Relaxed structures: amorphous Zr44Si29Hf27 oxide

A learned potential made each cell by melting and quenching, and DFT then relaxed it at 0 K.

A cell of the glass, with its volume free (Hf9O68Si10Zr15), relaxed in r2SCAN+rVV10:
102
Lattice="10.9348 0 0 0 10.9348 0 0 0 10.9348" pbc="T T T"
Zr 5.664 4.833 0.143
O 3.584 1.027 0.266
Hf 5.893 8.293 0.333
O 4.344 9.403 0.261
O 10.519 2.431 0.441
O 10.393 6.041 0.485
O 2.314 5.485 0.631
Si 9.241 1.461 0.737
Si 4.934 1.807 0.729
O 9.754 10.842 0.94
Zr 0.55 4.188 1.082
Hf 0.719 9.543 1.117
O 4.987 6.608 1.184
O 5.804 0.812 1.636
O 4.394 3.083 1.637
O 8.026 7.223 1.6
O 8.198 2.068 1.777
O 2.014 8.201 1.768
Zr 8.406 9.341 1.759
O 1.806 2.952 1.897
O 6.593 4.681 2.052
O 10.204 8.482 2.117
O 9.699 4.302 2.303
Zr 2.83 6.541 2.347
O 6.356 8.814 2.256
O 1.475 10.889 2.283
Hf 9.767 6.436 2.483
Si 3.149 3.126 2.726
O 0.848 5.587 2.728
Hf 6.413 6.736 3.005
Zr 7.998 3.567 3.102
O 8.2 10.627 3.289
Zr 6.179 0.402 3.534
O 3.207 4.562 3.463
O 4.501 6.716 3.599
O 8.187 5.773 3.679
O 3.165 2.007 3.904
O 4.511 10.509 3.925
Zr 2.533 10.875 3.912
O 6.241 2.348 4.225
O 9.107 1.826 4.302
O 10.44 6.976 4.359
O 2.254 6.695 4.498
Si 8.905 0.268 4.854
O 0.544 3.295 4.862
Zr 0.717 5.283 4.919
O 6.673 7.583 4.896
O 10.152 10.089 4.889
O 2.195 9.187 4.952
O 6.041 5.043 5.109
Hf 4.019 5.492 5.213
O 7.953 3.749 5.344
O 1.447 0.835 5.377
O 7.386 10.663 5.466
Si 6.078 3.378 5.558
O 4.376 3.486 5.707
Si 2.527 7.814 5.693
Zr 7.991 5.938 5.757
Hf 10.405 8.368 5.8
Hf 2.451 2.628 5.876
Hf 9.76 2.942 5.996
O 9.966 5.077 6.088
O 2.268 4.716 6.219
O 3.882 7.221 6.328
O 8.652 7.818 6.287
O 9.469 0.879 6.441
Hf 6.648 9.024 6.364
O 1.229 7.56 6.681
O 4.862 9.852 6.706
Zr 0.409 0.25 7.034
O 3.485 1.281 6.951
O 6.353 2.909 7.091
O 0.675 2.382 7.339
O 7.085 5.884 7.549
Si 3.757 10.723 7.486
O 10.5 9.357 7.643
O 2.233 10.014 7.56
O 9.061 3.111 8.038
O 7.45 8.97 8.156
O 7.242 0.577 8.338
Zr 7.151 2.478 8.818
Zr 1.353 8.495 8.768
O 10.705 0.526 8.995
O 0.515 6.516 9.015
O 4.194 10.772 9.039
Si 7.447 6.003 9.091
Zr 8.55 10.297 9.083
Zr 10.584 2.509 9.211
O 2.895 7.414 9.256
O 8.858 6.72 9.363
Zr 2.436 5.478 9.593
O 4.225 4.691 9.725
O 7.34 4.517 9.818
O 0.955 3.97 9.878
O 6.298 6.725 9.991
Si 10.281 6.896 10.065
O 8.616 1.509 10.159
O 10.669 8.494 10.303
O 1.934 9.973 10.353
O 5.801 2.575 10.528
Si 3.479 10.524 10.454
O 7.572 9.5 10.806

A cell of the glass, with its volume free (Hf9O68Si10Zr15), relaxed in r2SCAN+rVV10:
102
Lattice="10.9069 0 0 0 10.9069 0 0 0 10.9069" pbc="T T T"
O 6.393 10.904 0.037
O 2.35 4.517 0.199
Si 10.247 1.768 0.428
O 10.335 3.382 0.426
O 5.66 4.845 0.375
O 0.11 6.019 0.73
O 3.898 0.231 0.77
O 0.778 1.098 0.783
Zr 9.64 7.693 0.977
O 9.072 1.005 1.235
Si 5.385 0.14 1.339
O 8.09 9.098 1.309
Zr 4.454 3.451 1.54
Zr 0.906 4.169 1.785
O 8.636 4.585 1.863
O 6.001 7.171 1.888
O 5.591 1.616 2.029
O 2.568 2.81 2.044
O 0.062 8.61 2.167
O 2.044 10.236 2.174
O 2.596 7.625 2.268
O 5.722 9.923 2.422
O 4.053 5.289 2.531
O 8.6 7.052 2.691
Si 1.547 8.813 2.732
O 6.044 3.867 2.763
Zr 1.568 1.192 2.945
O 0.19 2.749 3.076
O 1.534 5.443 3.147
Si 2.901 6.254 3.115
Hf 7.023 8.56 3.067
Si 8.681 5.493 3.186
Zr 6.583 2.155 3.811
O 10.073 5.174 4.028
Zr 5.566 5.327 4.142
O 8.294 9.689 4.171
O 0.074 0.499 4.286
O 7.54 5.311 4.304
O 8.412 2.408 4.44
O 1.414 8.812 4.367
O 2.653 1.832 4.51
O 3.551 6.553 4.578
O 6.062 7.595 4.748
O 10.015 7.634 4.734
O 5.919 0.53 4.777
Zr 10.083 9.57 4.914
Zr 10.28 2.373 5.012
O 5.363 3.322 5.006
Si 10.509 6.228 5.238
O 3.8 9.612 5.238
Hf 2.673 8.005 5.768
Si 4.942 10.61 5.764
O 1.061 6.35 5.986
Si 2.733 1.769 6.104
O 0.266 3.691 6.163
O 5.803 5.541 6.27
Si 5.887 7.223 6.341
O 4.157 1.007 6.483
O 1.438 1.01 6.64
O 9.593 5.812 6.553
O 10.236 9.44 6.904
O 5.785 9.892 6.947
Hf 5.257 2.922 6.957
O 3.123 3.104 6.999
O 4.42 7.587 7.012
O 9.645 1.632 7.082
O 7.285 3.427 7.132
O 7.214 7.342 7.242
Zr 7.788 5.405 7.434
O 2.074 8.449 7.612
Hf 0.324 5.019 7.716
O 6.065 1.489 8.156
Hf 0.466 1.449 8.29
Zr 8.113 1.933 8.365
Zr 0.169 8.769 8.539
O 4.86 4.087 8.554
O 2.216 5.433 8.618
O 9.34 4.548 8.743
O 0.818 3.359 8.789
Hf 3.755 8.223 8.903
Hf 5.896 10.442 8.858
O 7.912 10.801 8.903
O 0.145 6.771 9.018
O 3.852 10.2 9.188
O 0.753 10.585 9.162
Zr 2.879 3.512 9.275
O 6.832 5.314 9.304
O 2.353 1.566 9.465
O 5.786 8.455 9.543
O 9.755 1.439 9.776
Si 5.859 3.942 9.898
O 7.302 3.05 10.081
O 1.993 8.521 10.217
O 3.945 6.784 10.297
O 9.803 9.045 10.291
Zr 1.751 6.413 10.371
O 4.634 2.845 10.509
Zr 2.299 10.737 10.595
Zr 8.629 4.648 10.706
O 8.17 6.592 10.893
Hf 6.012 6.849 10.888
Hf 8.457 10.496 10.866

A cell of the glass, with its volume free (Hf9O68Si10Zr15), relaxed in r2SCAN+rVV10:
102
Lattice="10.8437 0 0 0 10.8437 0 0 0 10.8437" pbc="T T T"
Hf 5.213 0.653 0.076
O 9.883 5.318 0.076
O 0.611 2.628 0.209
O 10.519 8.373 0.223
Si 8.508 4.458 0.393
O 3.417 1.343 0.52
O 4.101 5.453 0.506
O 10.562 0.051 0.668
O 5.836 2.353 0.723
O 7.802 9.529 0.682
Hf 4.168 3.391 0.882
Zr 1.417 0.824 1.047
O 6.479 7.269 0.958
Zr 0.833 4.755 1.268
O 2.258 9.819 1.289
O 4.986 10.038 1.34
O 1.28 6.661 1.503
O 3.719 7.747 1.498
Si 7.54 8.292 1.71
O 7.922 4.587 1.836
Si 3.668 9.314 1.917
O 2.362 3.392 2.045
O 8.811 7.315 2.026
Hf 5.101 6.324 2.166
Zr 10.796 8.178 2.315
O 4.995 4.336 2.6
O 10.398 4.597 2.658
O 1.249 1.203 3.052
O 6.887 8.772 3.113
O 9.69 9.726 3.151
Si 2.277 2.474 3.436
Zr 8.761 5.544 3.459
O 3.788 9.509 3.539
O 3.753 1.859 3.66
O 6.598 6.11 3.758
O 1.199 9.041 3.787
O 4.322 6.98 3.902
O 6.62 0.763 3.991
O 10.265 7.081 3.953
O 7.631 3.867 4.329
O 9.33 0.966 4.441
Zr 8.036 9.933 4.446
O 1.368 3.313 4.474
Hf 0.263 10.717 4.496
Zr 4.694 0.233 4.555
Zr 5.541 4.34 4.578
O 1.766 6.147 4.815
Zr 2.683 7.963 4.877
O 3.575 4.315 4.957
Zr 7.793 2.093 5.141
Si 2.029 4.622 5.245
Hf 5.905 7.57 5.2
O 2.463 0.086 5.366
O 9.516 5.343 5.443
O 8.024 7.85 5.424
O 6.055 9.56 5.382
O 9.79 9.646 5.792
O 5.849 2.742 5.914
Zr 9.978 7.429 5.901
O 5.439 5.803 6.194
O 4.094 8.154 6.169
O 7.663 0.263 6.356
O 4.761 0.471 6.546
O 0.453 0.775 6.505
O 1.139 8.266 6.515
O 1.324 4.438 6.718
O 9.132 2.392 6.758
Si 2.05 0.588 6.87
Zr 9.934 4.28 7.038
Hf 9.443 0.333 7.347
O 4.005 4.022 7.399
Si 4.553 5.527 7.536
Zr 6.261 10.067 7.501
O 2.666 1.922 7.559
Hf 4.771 2.156 7.656
O 10.3 6.371 7.74
O 6.425 8.116 7.771
O 8.166 4.683 7.866
Si 1.186 8.948 7.999
O 2.18 10.232 7.99
O 3.26 6.082 8.335
O 10.498 9.434 8.382
Hf 2.194 4.126 8.601
O 5.782 5.528 8.629
O 6.321 2.907 8.724
O 0.104 3.469 8.746
O 7.992 10.348 8.685
Si 6.957 4.341 8.816
O 5.276 0.443 8.945
O 10.019 1.062 9.223
O 1.517 7.929 9.228
Zr 6.592 7.251 9.594
O 8.58 7.646 9.621
Hf 10.479 6.86 9.699
O 3.543 3.339 9.796
O 4.688 7.914 9.831
Si 10.296 2.5 9.902
O 1.468 5.422 10.037
Zr 9.35 9.854 10.244
O 7.318 5.043 10.263
Zr 3.051 7.004 10.402
O 8.886 3.013 10.557

A cell of the glass, with its volume free (Hf9O64Si9Zr14), relaxed in r2SCAN+rVV10:
96
Lattice="10.7038 0 0 0 10.7038 0 0 0 10.7038" pbc="T T T"
Zr 6.058 6.521 0.339
O 6.515 1.106 0.376
O 1.581 1.253 0.482
Zr 2.786 6.471 0.627
O 2.563 4.22 0.87
O 4.567 7.818 1
O 2.291 8.767 0.969
O 4.603 2.758 1.138
Si 3.835 9.274 1.135
Hf 8.513 4.293 1.162
O 9.803 7.184 1.354
Si 6.003 2.062 1.566
O 10.061 3.06 1.776
O 4.586 5.465 1.806
O 7.355 6.096 1.808
Hf 0.397 8.688 1.804
Zr 0.246 1.284 1.918
Si 3.851 4.029 1.859
O 9.754 10.312 1.941
O 7.169 3.052 2.153
O 1.57 6.942 2.494
O 4.267 9.912 2.532
O 5.781 1.303 2.951
O 9.256 4.943 3.003
Zr 8.75 6.874 3.092
O 1.216 10.329 3.194
O 1.161 2.261 3.435
O 3.728 3.77 3.484
O 10.106 8.335 3.62
O 9.275 1.506 3.727
O 7.545 8.513 3.687
Hf 10.274 3.494 3.944
O 1.326 4.739 3.89
Si 1.707 6.297 3.96
Hf 9.047 10.159 3.972
O 3.329 1.067 4.247
Zr 7.257 2.17 4.29
Hf 5.059 10.645 4.269
Si 2.056 0.037 4.5
O 3.251 6.556 4.465
O 7.218 0.127 4.562
O 6.338 3.993 4.728
O 6.487 6.469 4.807
Hf 2.389 2.905 4.899
Zr 4.752 5.194 4.857
Si 6.684 8.09 5.023
O 8.668 3.394 5.168
O 9.121 6.325 5.238
O 5.287 8.852 5.168
O 1.043 7.034 5.268
O 2.684 9.517 5.367
O 1.436 0.987 5.723
O 5.522 1.529 5.703
O 9.936 9.873 5.705
O 0.69 3.551 5.895
Zr 7.752 5.033 5.98
O 3.715 3.874 6.146
Zr 10.093 7.962 6.273
O 7.658 8.341 6.304
Zr 2.813 7.591 6.43
O 4.622 6.446 6.642
O 1.115 8.541 7.265
O 6.069 4.036 7.434
Zr 1.749 10.503 7.396
O 9.095 4.155 7.461
O 2.28 5.8 7.495
Zr 5.131 1.927 7.625
Zr 0.418 4.658 7.572
O 7.37 6.076 7.852
O 10.263 6.49 7.895
Hf 4.133 5.065 8.049
O 3.369 9.128 7.982
O 5.501 0.009 8.234
O 3.015 1.188 8.242
Hf 7.279 7.97 8.287
O 9.233 8.752 8.335
O 0.205 0.207 8.582
O 7.011 2.018 8.6
Zr 7.677 4.084 8.875
O 4.17 3.266 8.998
O 1.143 3.498 8.99
Si 4.594 9.6 8.962
O 5.526 8.266 9.129
Si 9.85 9.948 9.298
O 8.524 0.052 9.775
O 4.169 6.006 9.819
Zr 2.481 2.491 9.914
Hf 9.943 6.986 9.909
Si 7.659 1.384 9.96
O 9.248 5.109 10.149
O 7.785 7.408 10.153
O 1.167 6.538 10.297
O 8.509 2.693 10.382
O 6.64 4.652 10.519
O 10.52 9.034 10.455
O 4.157 10.113 10.459

A cell of the glass, with its volume free (Hf9O68Si10Zr15), relaxed in r2SCAN+rVV10:
102
Lattice="10.7984 0 0 0 10.7984 0 0 0 10.7984" pbc="T T T"
O 3.3 2.022 0.099
O 1.942 8.399 0.106
Si 5.992 9.709 0.248
Hf 3.675 7.211 0.379
O 4.784 8.77 0.69
O 8.833 0.536 0.816
Si 0.844 9.358 0.862
O 1.227 0.149 0.99
Si 8.948 6.05 1.003
O 0.832 3.116 1.088
O 7.616 5.169 1.119
Si 10.012 3.427 1.219
O 6.335 2.378 1.464
O 10.213 5.079 1.536
O 5.088 6.25 1.627
Zr 1.878 4.973 1.775
O 6.494 10.243 1.765
Zr 5.944 4.435 1.891
O 8.91 7.381 1.878
O 2.758 6.818 2.188
O 3.432 3.921 2.265
Hf 7.899 1.192 2.379
O 9.325 2.664 2.445
O 0.351 9.176 2.426
Si 6.018 9.486 3.145
O 2.893 1.086 3.152
O 8.764 10.341 3.347
Zr 1.053 0.319 3.419
Hf 4.506 7.136 3.396
O 6.477 7.982 3.429
Hf 9.46 8.416 3.447
O 4.397 9.395 3.358
O 1.475 4.853 3.746
O 7.223 4.373 3.828
O 0.809 2.281 3.991
Zr 2.815 3.021 4.038
O 4.903 2.417 4.157
O 10.768 7.101 4.166
O 6.355 10.663 4.218
O 4.654 5.423 4.358
O 8.088 1.815 4.457
Zr 4.249 0.392 4.617
O 2.077 10.008 4.676
O 10.001 4.703 4.784
Si 0.564 5.753 4.782
Si 8.328 4.923 4.928
O 3.345 7.45 5.011
O 10.432 0.35 5.223
Hf 10.017 2.486 5.319
O 7.989 6.405 5.342
Hf 6.328 3.029 5.435
O 8.793 8.796 5.372
Zr 8.13 10.786 5.502
O 3.037 1.494 5.797
O 2.865 3.905 5.84
O 8.197 3.763 6.079
Hf 3.614 5.724 6.146
O 1.461 6.009 6.077
Zr 2.717 8.914 6.198
O 6.266 1.277 6.335
O 4.307 10.062 6.368
O 5.431 4.316 6.733
O 0.609 2.398 6.774
Zr 7.76 7.745 6.815
O 9.072 1.4 6.916
O 5.688 7.125 7.026
O 7.06 9.648 6.975
Zr 0.166 0.414 7.441
Zr 2.743 2.583 7.458
O 1.238 9.292 7.545
O 3.279 7.426 7.598
O 9.552 7.064 7.796
Zr 5.729 0.152 8.007
O 3.4 4.815 8.194
Si 4.752 7.725 8.219
O 9.659 9.616 8.166
O 9.553 4.388 8.294
O 4.532 1.935 8.42
O 1.916 0.934 8.513
O 7.437 6.019 8.461
Zr 5.73 4.875 8.695
Si 9.028 5.805 8.741
O 4.933 9.206 8.733
Zr 8.733 2.592 8.778
O 1.067 6.258 8.844
Zr 0.252 8.106 8.818
O 7.533 0.788 8.916
O 6.836 3.266 9.073
O 1.533 3.509 9.149
Si 2.065 5.046 9.164
O 10.265 1.137 9.3
O 4.866 6.719 9.514
Hf 8.804 10.367 9.917
O 9.367 6.369 10.245
O 5.499 0.256 10.309
O 7.288 9.1 10.309
Zr 1.477 1.716 10.385
Hf 5.185 2.244 10.442
O 9.252 3.197 10.644
O 10.427 9.114 10.578
O 5.177 4.258 10.688
O 2.569 5.458 10.671

A cell of the glass, with its volume free (Hf9O68Si10Zr15), relaxed in r2SCAN+rVV10:
102
Lattice="10.912 0 0 0 10.912 0 0 0 10.912" pbc="T T T"
O 3.243 7.764 0.009
O 5.769 3.158 0.093
O 7.959 4.607 0.124
O 0.35 7.248 0.086
O 0.697 10.178 0.084
Zr 1.925 0.941 0.258
O 0.824 4.694 0.46
O 3.596 4.586 0.768
Hf 1.661 8.649 0.934
O 9.455 9.224 0.869
O 7.913 7.176 1.012
Si 6.812 3.966 1.122
Zr 7.403 9.414 1.063
O 5.679 10.692 1.055
O 9.839 2.953 1.323
O 3.038 10.175 1.372
O 8.605 0.541 1.523
Zr 4.198 6.361 1.54
Zr 9.717 7.431 1.685
O 6.034 5.161 1.919
O 2.157 6.44 1.945
O 4.938 8.313 1.862
O 1.282 1.562 1.973
Si 1.167 5.142 2.036
Si 8.801 2.022 2.124
O 7.408 2.902 2.171
O 10.661 5.744 2.62
O 0.919 8.661 2.76
O 7.003 9.405 2.992
Zr 4.844 10.181 2.975
O 1.703 4.062 3.132
O 3.588 1.174 3.571
O 9.505 1.878 3.605
O 9.246 7.839 3.564
O 4.154 6.008 3.655
O 6.081 1.125 3.799
O 8.134 5.336 3.807
Zr 1.534 1.727 3.889
O 4.741 3.629 4.008
O 3.289 9.025 4.137
Si 1.664 9.225 4.119
Hf 6.158 5.319 4.167
Si 4.817 2.033 4.254
O 1.269 10.773 4.278
Zr 9.74 6.011 4.598
Hf 2.912 4.785 4.705
Zr 7.697 8.63 4.739
O 6.128 7.266 4.881
O 5.505 9.91 4.887
Si 9.203 1.246 5.061
O 8.451 10.691 5.071
O 1.254 5.916 5.272
O 2.48 2.905 5.367
O 1.013 8.476 5.401
O 10.629 1.441 5.803
O 8.012 2.076 5.827
Hf 6.572 0.436 5.91
O 4.933 1.802 5.907
O 6.514 4.557 5.91
O 8.944 7.42 5.979
Zr 4.7 8.415 6.096
O 9.529 4.966 6.337
Si 1.429 7.207 6.306
O 6.837 9.192 6.586
O 3.685 4.845 6.685
O 2.992 7.309 6.78
O 3.923 10.097 7.042
Hf 7.89 3.794 7.083
Zr 3.588 2.812 7.253
O 0.423 7.117 7.539
Hf 9.446 6.522 7.732
O 7.139 0.36 7.835
Zr 0.006 1.523 7.865
O 1.972 1.877 7.864
O 5.278 7.574 7.92
O 9.665 3.025 8.223
O 6.655 2.926 8.326
O 7.841 5.38 8.418
Hf 3.921 6.025 8.435
O 4.533 1.438 8.459
Si 3.976 10.833 8.455
Hf 7.015 9.248 8.584
O 10.069 10.83 8.587
O 8.379 7.797 8.938
O 3.983 3.976 9.055
O 5.327 10.25 9.228
O 2.125 5.968 9.303
O 10.351 5.379 9.427
Zr 6.608 1.415 9.508
O 2.944 10.454 9.641
O 0.23 1.816 10.15
O 5.227 5.979 10.122
Zr 7.147 6.397 10.092
O 7.778 10.424 10.106
O 8.413 1.954 10.234
Si 0.798 5.882 10.181
Hf 9.742 3.469 10.317
O 6.3 8.37 10.424
Zr 9.724 0.108 10.563
Si 4.165 3.524 10.638
O 3.464 2.102 10.838
Zr 4.468 9.373 10.907
